Relaxed surfaces of La5Te3 (P63/mcm)

Miller indices refer to the conventional cell with roughly a = 9.5 Å, c = 6.6 Å. A slab's termination, or an adsorbate's site, needn't be the most stable one. Unless it was free, the lattice is the bulk crystal's, which may come from another functional.

A (10-10) slab with N added as an adsorbate (10 La, 1 N and 6 Te atoms), relaxed in RPBE with the first 10 atoms held:
17
Lattice="6.6315 0 0 0 9.6311 0 0 0 22.0201" pbc="T T F"
Te 1.658 2.909 6.535
Te 4.974 6.722 6.535
La 0 0 7.04
La 3.316 0 7.04
La 4.974 3.585 7.575
La 1.658 6.046 7.575
Te 4.974 1.17 9.76
La 1.658 2.278 9.76
La 4.974 7.353 9.76
Te 1.658 8.461 9.76
La 1.659 5.855 11.757
La 4.972 3.23 12.397
La 0.076 9.533 12.659
La 3.232 9.535 12.664
Te 4.965 6.615 12.948
Te 1.655 2.86 13.018
N 4.971 1.153 13.209

A (10-10) slab with N added as an adsorbate (10 La, 1 N and 6 Te atoms), relaxed in RPBE with the first 10 atoms held:
17
Lattice="6.6315 0 0 0 9.6311 0 0 0 22.0201" pbc="T T F"
Te 1.658 2.909 6.535
Te 4.974 6.722 6.535
La 0 0 7.04
La 3.316 0 7.04
La 4.974 3.585 7.575
La 1.658 6.046 7.575
Te 4.974 1.17 9.76
La 1.658 2.278 9.76
La 4.974 7.353 9.76
Te 1.658 8.461 9.76
N 4.974 4.845 9.458
La 4.974 3.977 11.488
La 1.658 6.389 12.317
La 0.02 0.216 12.493
La 3.295 0.216 12.493
Te 1.658 3.131 12.907
Te 4.974 6.977 13.062

A (10-10) slab with N added as an adsorbate (10 La, 1 N and 6 Te atoms), relaxed in RPBE with the first 10 atoms held:
17
Lattice="6.6315 0 0 0 9.6311 0 0 0 22.0201" pbc="T T F"
Te 1.658 2.909 6.535
Te 4.974 6.722 6.535
La 0 0 7.04
La 3.316 0 7.04
La 4.974 3.585 7.575
La 1.658 6.046 7.575
Te 4.974 1.17 9.76
La 1.658 2.278 9.76
La 4.974 7.353 9.76
Te 1.658 8.461 9.76
N 6.617 4.833 10.014
La 5.156 3.848 11.548
La 1.463 5.793 11.554
La 6.625 0 12.415
La 3.308 0.005 12.47
Te 1.647 2.826 13.018
Te 4.948 6.81 13.02

A (10-10) slab (10 La and 6 Te atoms), relaxed in RPBE with the first 10 atoms held:
16
Lattice="6.6315 0 0 0 9.6311 0 0 0 22.0201" pbc="T T F"
Te 1.658 2.909 6.535
Te 4.974 6.722 6.535
La 0 0 7.04
La 3.316 0 7.04
La 4.974 3.585 7.575
La 1.658 6.046 7.575
Te 4.974 1.17 9.76
La 1.658 2.278 9.76
La 4.974 7.353 9.76
Te 1.658 8.461 9.76
La 1.658 6.023 11.921
La 4.973 3.555 11.974
La 0.008 9.603 12.478
La 3.307 9.602 12.478
Te 1.658 2.882 12.988
Te 4.974 6.698 12.976

A (11-22) slab (30 La and 18 Te atoms), relaxed in RPBE:
48
Lattice="11.6934 0 0 0 16.6815 0 0 0 22.549" pbc="T T F"
Te 7.717 0 7.863
Te 7.006 5.157 8.174
Te 7.006 11.525 8.174
La 1.918 2.281 8.265
La 1.918 14.4 8.265
La 9.476 2.738 8.446
La 9.476 13.943 8.446
La 3.648 5.439 8.511
La 3.648 11.242 8.511
Te 0.289 5.093 8.762
Te 0.289 11.589 8.762
La 6.643 8.341 8.902
Te 11.502 0 9.245
La 0.592 8.341 9.246
La 5.688 2.122 9.259
La 5.688 14.559 9.259
Te 3.722 8.341 10.431
La 9.459 6.104 10.604
La 9.459 10.578 10.604
Te 3.202 3.217 11.082
Te 3.202 13.465 11.082
La 8.666 0 11.228
La 2.616 0 11.321
La 11.488 2.744 11.274
La 5.641 5.592 11.274
La 5.641 11.09 11.274
La 11.488 13.937 11.274
Te 8.081 3.217 11.467
Te 8.081 13.465 11.467
La 1.824 6.104 11.945
La 1.824 10.578 11.945
Te 7.56 8.341 12.118
Te 11.474 0 13.304
La 5.595 2.122 13.29
La 10.691 8.341 13.303
La 5.595 14.559 13.29
La 4.64 8.341 13.647
Te 10.994 5.093 13.787
Te 10.994 11.589 13.787
La 7.634 5.439 14.037
La 7.634 11.242 14.037
La 1.807 2.738 14.103
La 1.807 13.943 14.103
La 9.365 2.281 14.284
La 9.365 14.4 14.284
Te 4.276 5.157 14.375
Te 4.276 11.525 14.375
Te 3.566 0 14.686

A (11-22) slab with N added as an adsorbate (30 La, 1 N and 18 Te atoms), relaxed in RPBE with the first 27 atoms held:
49
Lattice="11.6934 0 0 0 16.6815 0 0 0 22.549" pbc="T T F"
Te 7.717 0 6.613
Te 7.006 5.157 6.924
Te 7.006 11.525 6.924
La 1.918 2.281 7.015
La 1.918 14.4 7.015
La 9.476 2.738 7.196
La 9.476 13.943 7.196
La 3.648 5.439 7.261
La 3.648 11.242 7.261
Te 0.289 5.093 7.512
Te 0.289 11.589 7.512
La 6.643 8.341 7.652
Te 11.502 0 7.995
La 5.688 2.122 8.009
La 0.592 8.341 7.996
La 5.688 14.559 8.009
Te 3.722 8.341 9.181
La 9.459 6.104 9.354
La 9.459 10.578 9.354
Te 3.202 3.217 9.832
Te 3.202 13.465 9.832
La 8.666 0 9.978
La 11.488 2.744 10.024
La 5.641 5.592 10.024
La 5.641 11.09 10.024
La 11.488 13.937 10.024
La 2.616 0 10.071
Te 8.092 13.508 10.09
Te 8.08 3.211 10.213
La 1.823 6.081 10.686
La 1.774 10.582 10.652
Te 7.541 8.335 10.89
La 5.61 2.067 12.033
La 10.716 8.32 12.036
Te 11.471 16.675 12.027
La 5.723 14.386 12.295
La 4.588 8.25 12.386
Te 10.996 5.096 12.536
Te 10.908 11.615 12.517
La 7.629 5.431 12.787
La 1.825 13.905 12.839
La 1.811 2.7 12.854
La 9.381 2.293 13.031
Te 4.283 5.089 13.122
La 7.538 11.17 13.072
Te 4.117 11.391 13.094
La 9.292 14.456 13.264
Te 3.57 16.625 13.427
N 7.407 13.362 13.489

A (11-22) slab with N added as an adsorbate (30 La, 1 N and 18 Te atoms), relaxed in RPBE with the first 27 atoms held:
49
Lattice="11.6934 0 0 0 16.6815 0 0 0 22.549" pbc="T T F"
Te 7.717 0 6.613
Te 7.006 5.157 6.924
Te 7.006 11.525 6.924
La 1.918 2.281 7.015
La 1.918 14.4 7.015
La 9.476 2.738 7.196
La 9.476 13.943 7.196
La 3.648 5.439 7.261
La 3.648 11.242 7.261
Te 0.289 5.093 7.512
Te 0.289 11.589 7.512
La 6.643 8.341 7.652
Te 11.502 0 7.995
La 5.688 2.122 8.009
La 0.592 8.341 7.996
La 5.688 14.559 8.009
Te 3.722 8.341 9.181
La 9.459 6.104 9.354
La 9.459 10.578 9.354
Te 3.202 3.217 9.832
Te 3.202 13.465 9.832
La 8.666 0 9.978
La 11.488 2.744 10.024
La 5.641 5.592 10.024
La 5.641 11.09 10.024
La 11.488 13.937 10.024
La 2.616 0 10.071
Te 8.08 3.213 10.199
Te 8.08 13.468 10.199
La 1.788 6.174 10.691
La 1.787 10.508 10.691
Te 7.503 8.341 11.025
La 5.588 2.087 12.006
La 5.588 14.595 12.006
Te 11.462 0 12.079
N 1.784 8.341 12.092
La 11.225 8.341 12.386
Te 10.989 5.047 12.56
La 4.007 8.341 12.583
Te 10.989 11.635 12.56
La 7.644 5.278 12.781
La 7.644 11.401 12.78
La 1.808 2.726 12.858
La 1.807 13.955 12.858
La 9.303 2.264 13.033
La 9.303 14.418 13.034
Te 4.301 5.08 13.158
Te 4.301 11.602 13.158
Te 3.557 0 13.452

A (0001) slab (20 La and 12 Te atoms), relaxed in r2SCAN+rVV10 with the first 16 atoms held:
32
Lattice="9.5406 0 0 -4.7703 8.2624 0 0 0 27.0502" pbc="T T F"
La 2.485 0 11.08
Te 5.901 0 11.08
La -1.243 2.152 11.08
Te 1.82 3.152 11.08
Te -2.95 5.11 11.08
La 3.528 6.11 11.08
La 4.77 2.754 12.71
La 0 5.508 12.71
Te 3.64 0 14.34
La 7.055 0 14.34
La 1.243 2.152 14.34
Te -1.82 3.152 14.34
Te 2.95 5.11 14.34
La -3.528 6.11 14.34
La 4.77 2.754 15.97
La 0 5.508 15.97
Te 3.655 0 7.843
Te -1.827 3.165 7.843
Te 2.943 5.097 7.843
La 7.109 0 8.005
La 1.216 2.106 8.005
La -3.554 6.156 8.005
La 4.77 2.754 9.364
La 0 5.508 9.364
La 2.477 0 17.382
La -1.239 2.145 17.382
La 3.532 6.117 17.382
Te 5.837 0 17.728
Te 1.852 3.207 17.728
Te -2.919 5.055 17.728
La 4.77 2.754 19.135
La 0 5.508 19.135

A (10-10) slab (20 La and 12 Te atoms), relaxed in r2SCAN+rVV10:
32
Lattice="6.5201 0 0 0 9.5406 0 0 0 30.2067" pbc="T T F"
Te 1.63 2.894 7.798
Te 4.89 6.646 7.798
La 0 0 8.258
La 3.26 0 8.258
La 4.89 3.555 8.818
La 1.63 5.985 8.818
Te 4.89 1.149 10.973
La 1.63 2.262 10.975
La 4.89 7.279 10.975
Te 1.63 8.391 10.973
La 4.89 3.522 13.141
La 1.63 6.018 13.141
La 0 0 13.729
La 3.26 0 13.729
Te 1.63 2.954 14.126
Te 4.89 6.587 14.126
Te 4.89 1.817 16.081
Te 1.63 7.724 16.081
La 0 4.77 16.478
La 3.26 4.77 16.478
La 1.63 1.248 17.065
La 4.89 8.293 17.065
La 4.89 2.509 19.231
Te 1.63 3.621 19.234
Te 4.89 5.92 19.234
La 1.63 7.032 19.231
La 1.63 1.215 21.388
La 4.89 8.326 21.388
La 0 4.77 21.949
La 3.26 4.77 21.949
Te 4.89 1.876 22.409
Te 1.63 7.665 22.409

A (11-22) slab (40 La and 24 Te atoms), relaxed in r2SCAN+rVV10:
64
Lattice="11.5557 0 0 0 16.5248 0 0 0 25.1305" pbc="T T F"
Te 7.6 0 7.895
La 1.847 2.251 8.155
Te 7.005 5.096 8.201
Te 7.005 11.428 8.201
La 1.847 14.274 8.155
La 9.38 2.693 8.477
La 3.672 5.398 8.499
La 3.672 11.127 8.499
La 9.38 13.832 8.477
Te 0.286 5.074 8.787
La 0.771 8.262 8.792
La 6.596 8.262 8.832
Te 0.286 11.451 8.787
Te 11.357 0 9.216
La 5.583 2.127 9.218
La 5.583 14.398 9.218
Te 3.648 8.262 10.399
La 9.366 6.099 10.609
La 9.366 10.426 10.609
Te 3.09 3.184 10.971
Te 3.09 13.341 10.971
La 8.477 0 11.179
La 11.276 2.745 11.168
La 5.517 5.532 11.194
La 5.517 10.993 11.194
La 11.276 13.779 11.168
La 2.546 0 11.321
Te 7.952 3.17 11.503
Te 7.952 13.355 11.503
La 1.682 6.12 11.865
La 1.682 10.405 11.865
Te 7.405 8.262 12.008
Te 11.249 0 13.122
La 5.416 2.142 13.265
La 5.416 14.383 13.265
Te 10.702 5.092 13.628
Te 10.702 11.433 13.628
La 4.552 8.262 13.81
La 1.581 2.731 13.937
La 1.581 13.794 13.937
La 7.378 5.517 13.963
La 10.177 8.262 13.952
La 7.378 11.008 13.963
Te 4.009 5.079 14.16
Te 4.009 11.446 14.16
La 9.288 2.164 14.521
La 9.288 14.361 14.521
Te 3.45 0 14.731
La 1.515 6.136 15.912
Te 7.297 8.262 15.915
La 1.515 10.389 15.912
La 0.502 0 16.298
La 6.327 0 16.339
Te 6.812 3.188 16.344
Te 6.812 13.337 16.344
La 3.426 2.864 16.631
La 3.426 13.661 16.631
La 9.274 5.57 16.654
La 9.274 10.955 16.654
Te 0.093 3.166 16.93
Te 0.093 13.359 16.93
La 5.251 6.012 16.976
La 5.251 10.513 16.976
Te 11.054 8.262 17.235

A (21-31) slab (40 La and 24 Te atoms), relaxed in r2SCAN+rVV10:
64
Lattice="11.5557 0 0 3.4193 15.7918 0 0 0 26.1652" pbc="T T F"
Te 9.302 14.147 7.849
La 7.613 3.464 8.111
La 11.555 2.722 8.324
La 5.484 9.464 8.416
Te 8.845 9.393 8.512
La 3.191 0.091 8.818
Te 12.589 5.856 8.836
Te 2.226 9.969 8.793
La 8.423 0.23 8.921
La 11.149 11.854 9.029
Te 6.01 6.296 9.083
La 3.575 3.921 9.222
La 9.297 6.078 9.303
La 7.299 12.214 9.645
La 3.704 12.977 9.62
Te 5.767 1.736 10.116
La 11.287 8.326 10.648
Te 9.466 2.923 10.734
La 3.494 7.427 10.831
La 9.215 14.362 11.211
Te 12.588 13.9 11.268
La 7.46 8.507 11.519
Te 4.982 10.556 11.494
Te 5.869 14.521 11.655
La 11.449 0.635 11.83
La 6.613 4.557 11.775
La 12.259 4.683 11.829
Te 9.791 11.096 11.913
La 13.176 10.611 12.017
La 3.815 1.68 12.595
La 7.623 0.819 12.73
Te 9.446 6.247 12.713
La 3.413 12.943 13.436
Te 13.146 7.516 13.452
La 7.222 12.083 13.571
La 9.416 3.151 14.148
Te 1.246 2.666 14.252
La 10.334 9.079 14.336
La 11.143 13.128 14.335
La 4.424 9.205 14.39
Te 8.587 15.034 14.511
La 3.576 5.256 14.646
Te 6.055 3.207 14.672
Te 13.424 15.655 14.897
La 5.241 15.193 14.954
La 7.543 6.335 15.334
Te 13.126 10.84 15.432
La 11.305 5.437 15.517
Te 5.27 12.026 16.049
La 7.332 0.785 16.545
La 3.737 1.549 16.52
La 1.74 7.685 16.862
La 7.462 9.842 16.943
La 11.444 1.908 17.136
Te 5.027 7.467 17.082
La 14.17 13.532 17.244
Te 10.004 7.906 17.329
La 7.846 13.671 17.347
Te 8.81 3.793 17.372
La 5.553 4.299 17.749
Te 2.191 4.369 17.653
La 11.037 11.041 17.841
La 3.424 10.298 18.054
Te 5.154 15.407 18.317

A (10-12) slab (40 La and 24 Te atoms), relaxed in r2SCAN+rVV10:
64
Lattice="9.5406 0 0 0 17.7646 0 0 0 27.0515" pbc="T T F"
Te 1.757 5.815 7.925
Te 3.013 14.698 7.925
La 8.319 4.867 8.409
La 5.992 13.749 8.409
La 0.074 8.544 8.478
La 4.696 17.427 8.478
Te 5.805 2.878 8.875
Te 8.506 11.761 8.875
La 2.454 3.008 9.234
La 2.317 11.891 9.234
La 4.692 6.103 9.393
La 0.078 14.986 9.393
La 8.27 1.056 9.973
La 6.04 9.938 9.973
Te 1.791 0.033 10.146
Te 2.979 8.915 10.146
Te 7.68 7.114 10.713
Te 6.631 15.996 10.713
La 1.212 6.165 11.285
La 3.559 15.048 11.285
La 4.763 0.99 11.461
La 0.007 9.873 11.461
Te 3.684 4.186 12.022
La 7.06 4.194 11.995
Te 1.086 13.068 12.022
La 7.251 13.076 11.995
La 4.794 7.344 12.482
La 9.517 16.227 12.482
La 1.242 2.192 12.859
La 3.528 11.074 12.859
Te 7.694 1.247 13.215
Te 6.616 10.129 13.215
Te 1.846 8.326 13.836
Te 2.924 17.208 13.836
La 8.299 7.38 14.192
La 6.012 16.262 14.192
La 4.746 2.228 14.57
La 0.024 11.11 14.57
Te 5.856 5.386 15.03
Te 8.455 14.269 15.03
La 2.48 5.378 15.057
La 2.29 14.261 15.057
La 4.777 8.582 15.59
La 9.533 17.464 15.59
La 8.329 3.407 15.766
La 5.982 12.289 15.766
Te 1.861 2.458 16.339
Te 2.91 11.34 16.339
Te 6.562 0.657 16.906
Te 7.749 9.539 16.906
La 1.27 8.517 17.079
La 3.5 17.399 17.079
La 4.849 3.469 17.659
La 9.462 12.351 17.659
La 7.087 6.564 17.817
La 7.224 15.446 17.817
Te 3.736 6.694 18.176
Te 1.034 15.576 18.176
La 9.466 1.028 18.574
La 1.221 4.706 18.642
La 4.845 9.91 18.574
La 3.549 13.588 18.642
Te 7.784 3.757 19.127
Te 6.527 12.639 19.127

A (21-32) slab (50 La and 30 Te atoms), relaxed in r2SCAN+rVV10:
80
Lattice="11.5557 0 0 4.198 19.7226 0 0 0 26.264" pbc="T T F"
La 4.756 10.551 7.927
Te 10.315 0.101 7.966
La 2.074 0.532 7.957
Te 2.147 3.907 8.165
La 7.581 11.394 8.287
Te 5.375 0.437 8.415
La 4.206 6.333 8.435
La 5.204 14.354 8.722
La 10.996 14.497 8.841
Te 6.781 8.227 8.857
La 8.13 17.167 9.225
La 11.993 17.978 9.232
Te 9.848 4.81 9.278
La 10.132 8.121 9.312
Te 1.943 8.644 9.268
La 7.955 2.191 9.373
Te 10.465 11.474 9.894
La 13.847 11.905 10.022
La 11.816 2.097 10.154
Te 13.887 15.313 10.169
La 4.357 17.87 10.365
La 4.103 2.908 10.457
Te 5.619 11.838 10.719
La 12.746 5.818 10.84
La 7.171 5.905 11.011
Te 6.869 19.684 11.2
La 4.352 8.794 11.455
La 8.225 13.586 11.473
Te 10.183 16.164 11.488
La 8.125 9.661 11.568
La 10.246 19.524 11.634
Te 9.367 0.318 11.747
La 12.028 13.419 12.264
Te 6.619 3.075 12.422
La 9.98 3.587 12.372
La 11.987 9.506 12.361
Te 9.981 7.002 12.491
La 4.316 14.343 12.569
Te 1.786 3.388 12.922
La 13.034 17.139 13.01
Te 2.931 11.305 13.342
La 7.437 17.276 13.254
La 0.401 0.35 13.695
Te 6.292 7.691 13.773
Te 9.654 11.618 13.842
La 4.286 5.187 13.903
La 6.293 11.106 13.892
La 4.245 1.274 14
Te 6.906 14.375 14.517
La 10.225 14.891 14.63
La 8.147 5.032 14.696
La 8.048 1.107 14.791
La 11.92 5.899 14.809
Te 10.288 18.252 14.776
Te 13.602 14.731 15.064
La 9.102 8.788 15.253
La 3.527 8.874 15.424
Te 10.653 2.855 15.545
La 12.17 11.785 15.807
La 4.558 16.545 15.899
La 4.457 12.595 16.11
Te 6.584 19.102 16.095
La 2.426 2.788 16.242
Te 5.808 3.219 16.37
La 8.318 12.502 16.89
Te 2.774 6.049 16.996
La 6.14 6.571 16.952
Te 6.425 9.883 16.986
La 8.478 16.438 17.032
La 12.341 17.248 17.039
La 5.277 0.196 17.423
Te 9.492 6.466 17.406
La 11.069 0.338 17.542
La 12.067 8.36 17.829
Te 10.898 14.255 17.849
La 8.692 3.299 17.977
Te 2.57 10.785 18.099
La 11.517 4.142 18.337
La 14.199 14.161 18.307
Te 5.958 14.592 18.298

A (11-21) slab (30 La and 18 Te atoms), relaxed in r2SCAN+rVV10 with the first 16 atoms held:
48
Lattice="11.5557 0 0 -0.2596 11.5528 0 0 0 26.3485" pbc="T T F"
La 3.526 3.606 11.67
Te 5.505 1.121 12.207
Te 0.997 5.528 12.207
La 9.197 5.467 12.713
Te 5.842 5.974 12.663
La 5.259 9.318 12.713
Te 8.614 8.81 12.763
Te 9.211 2.111 13.22
Te 1.903 9.256 13.22
La 10.93 11.179 13.757
La 6.391 3.458 14.598
La 3.313 6.467 14.598
La 11.037 7.348 14.638
La 7.098 11.199 14.638
La 3.526 0.527 14.679
La 0.448 3.536 14.679
La 11.055 11.307 8.294
Te 8.802 1.721 8.457
Te 1.523 8.839 8.457
Te 2.072 2.119 8.799
La 5.41 1.672 8.856
Te 4.938 5.05 8.909
La 1.55 5.446 8.856
Te 9.835 5.599 9.43
Te 5.377 9.958 9.43
La 7.272 7.437 10.005
La 7.349 3.604 10.744
La 3.438 7.428 10.744
La 11.148 2.767 10.765
La 2.516 11.207 10.765
La 11.16 8.306 10.923
La 8.054 11.344 10.923
La 7.182 7.346 15.532
Te 9.151 4.808 15.963
Te 4.601 9.257 15.963
La 9.325 1.459 16.587
La 1.249 9.356 16.587
Te 9.43 9.645 16.66
Te 1.147 1.173 17.011
Te 6.01 1.502 17.076
Te 1.366 6.042 17.076
La 3.482 3.561 17.15
La 9.985 6.826 18.269
La 6.6 10.136 18.269
La 10.97 3.896 18.447
La 7.069 4.358 18.386
La 4.198 7.165 18.386
La 3.648 11.055 18.447

A (21-32) slab (50 La and 30 Te atoms), relaxed in r2SCAN+rVV10:
80
Lattice="11.5557 0 0 4.198 19.7226 0 0 0 27.4502" pbc="T T F"
Te 1.667 5.966 7.876
La 2.907 0.229 8.464
Te 6.122 10.227 8.651
La 11.724 3.206 8.763
La 6.273 13.518 8.797
La 3.822 3.654 8.882
Te 9.387 14.143 8.906
La 4.033 7.745 9.007
Te 6.47 16.937 9.45
La 7.986 7.549 9.558
La 9.881 17.297 9.554
Te 5.777 1.015 9.744
La 11.672 8.241 9.807
La 7.795 3.502 10.045
Te 13.221 17.239 10.06
La 8.956 11.284 10.332
La 3.26 11.416 10.383
Te 10.289 5.417 10.756
La 11.851 14.238 10.898
La 4.114 15.07 10.988
La 4.225 19.027 10.987
Te 2.023 1.875 11.053
La 2.133 5.261 11.145
Te 5.521 5.716 11.092
Te 2.641 8.552 11.826
La 6.07 8.999 11.799
La 8.097 18.865 11.818
Te 6.05 12.411 11.904
La 8.011 14.955 11.92
La 11.949 19.716 12.079
Te 9.41 8.828 12.352
La 4.91 2.894 12.566
La 10.859 2.985 12.733
Te 10.522 16.761 12.847
Te 13.873 13.177 13.143
La 7.979 5.862 13.201
La 11.916 10.628 13.261
La 13.918 16.566 13.289
La 11.825 6.704 13.422
Te 5.704 17.094 13.358
La 4.188 10.504 14.028
Te 10.31 0.113 14.093
La 2.096 0.641 14.161
La 4.097 6.579 14.19
La 8.034 11.345 14.249
Te 2.14 4.03 14.308
Te 5.492 0.447 14.603
La 5.154 14.223 14.717
La 11.103 14.314 14.884
Te 6.603 8.38 15.098
La 8.263 17.215 15.372
La 8.002 2.253 15.531
Te 9.963 4.797 15.546
Te 13.372 8.656 15.624
La 12.114 18.066 15.632
La 9.943 8.208 15.651
La 13.88 11.946 16.306
Te 10.492 11.491 16.358
Te 13.99 15.333 16.397
La 11.899 2.138 16.462
La 4.43 17.903 16.463
La 4.163 2.97 16.552
Te 5.725 11.791 16.695
La 12.754 5.792 17.068
La 7.057 5.924 17.118
La 8.219 13.706 17.406
Te 6.99 19.692 17.39
La 4.341 8.966 17.643
Te 10.236 16.193 17.707
La 8.028 9.659 17.892
La 10.33 19.633 17.896
Te 9.543 0.271 18
La 11.98 9.463 18.444
Te 6.626 3.065 18.545
La 12.191 13.554 18.568
La 9.74 3.689 18.653
La 4.289 14.002 18.687
Te 9.891 6.981 18.799
La 13.106 16.978 18.987
Te 2.79 11.241 19.575
